Relaxed structures: I4/mmm Bi2O2Se(103) on F-43m GaAs(110)

2 cells of Bi2O2Se(103) on 3 of GaAs(110), with [010] along [1-10]; the film is strained by +2.8% and +0.4% in the plane and −1.2% along its normal. The learned potential PET-MAD placed the film on the substrate, for up to three pairs of terminations. DFT then relaxed up to 6 Å on each side of the interface, with the rest of the substrate held and the rest of the film rigid, and the same atoms of each slab alone.

The strained slab of I4/mmm Bi2O2Se(103) alone (32 Bi, 32 O and 16 Se atoms), relaxed in r2SCAN+rVV10:
80
Lattice="3.9949 0 0 0 16.9491 0 0 0 34.56" pbc="T T F"
O 1.036 8.326 6.933
O 2.758 16.799 6.934
Bi 1.04 6.152 7.483
Bi 2.752 14.626 7.483
Se 3.031 3.67 7.746
Se 0.759 12.143 7.746
Bi 0.46 0.748 7.777
Bi 3.334 9.224 7.777
O 3.025 7.029 8.27
O 0.766 15.503 8.27
O 0.983 5.83 9.667
O 2.809 14.304 9.667
Bi 0.91 3.54 10.055
Bi 2.881 12.014 10.056
Se 3.076 0.868 10.267
Se 0.716 9.343 10.268
Bi 3.022 6.623 10.579
Bi 0.771 15.097 10.579
O 2.973 4.46 11.049
O 0.819 12.933 11.049
O 0.898 3.104 12.438
O 2.895 11.579 12.438
Bi 0.898 0.837 12.944
Bi 2.895 9.311 12.944
Se 0.894 6.68 13.118
Se 2.892 15.155 13.118
Bi 2.898 3.981 13.286
Bi 0.9 12.455 13.286
O 2.893 1.739 13.794
O 0.895 10.213 13.794
O 0.898 0.414 15.216
O 2.895 8.889 15.216
Bi 2.895 6.621 15.721
Bi 0.898 15.096 15.721
Se 0.894 3.99 15.895
Se 2.892 12.465 15.895
Bi 2.898 1.291 16.063
Bi 0.9 9.765 16.063
O 0.895 7.524 16.572
O 2.893 15.998 16.572
O 2.895 6.199 17.993
O 0.898 14.673 17.993
Bi 2.895 3.931 18.498
Bi 0.898 12.406 18.498
Se 0.894 1.3 18.673
Se 2.892 9.775 18.673
Bi 0.9 7.075 18.84
Bi 2.898 15.55 18.84
O 0.895 4.834 19.349
O 2.893 13.308 19.349
O 2.895 3.509 20.771
O 0.898 11.983 20.771
Bi 2.895 1.241 21.276
Bi 0.898 9.716 21.276
Se 2.892 7.085 21.45
Se 0.894 15.56 21.45
Bi 0.9 4.385 21.618
Bi 2.898 12.86 21.618
O 0.895 2.144 22.127
O 2.893 10.618 22.127
O 2.879 0.785 23.508
O 0.882 9.26 23.508
Bi 0.807 7.077 23.965
Bi 2.805 15.552 23.965
Se 3.046 4.421 24.266
Se 1.049 12.896 24.266
Bi 0.828 1.689 24.512
Bi 2.825 10.163 24.512
O 2.846 7.899 24.892
O 0.849 16.374 24.892
O 0.802 6.695 26.297
O 2.799 15.17 26.297
Bi 0.467 4.455 26.748
Bi 2.464 12.93 26.748
Se 2.906 1.653 26.793
Se 0.909 10.127 26.793
Bi 2.764 7.523 27.077
Bi 0.767 15.998 27.077
O 2.772 5.378 27.605
O 0.775 13.853 27.605
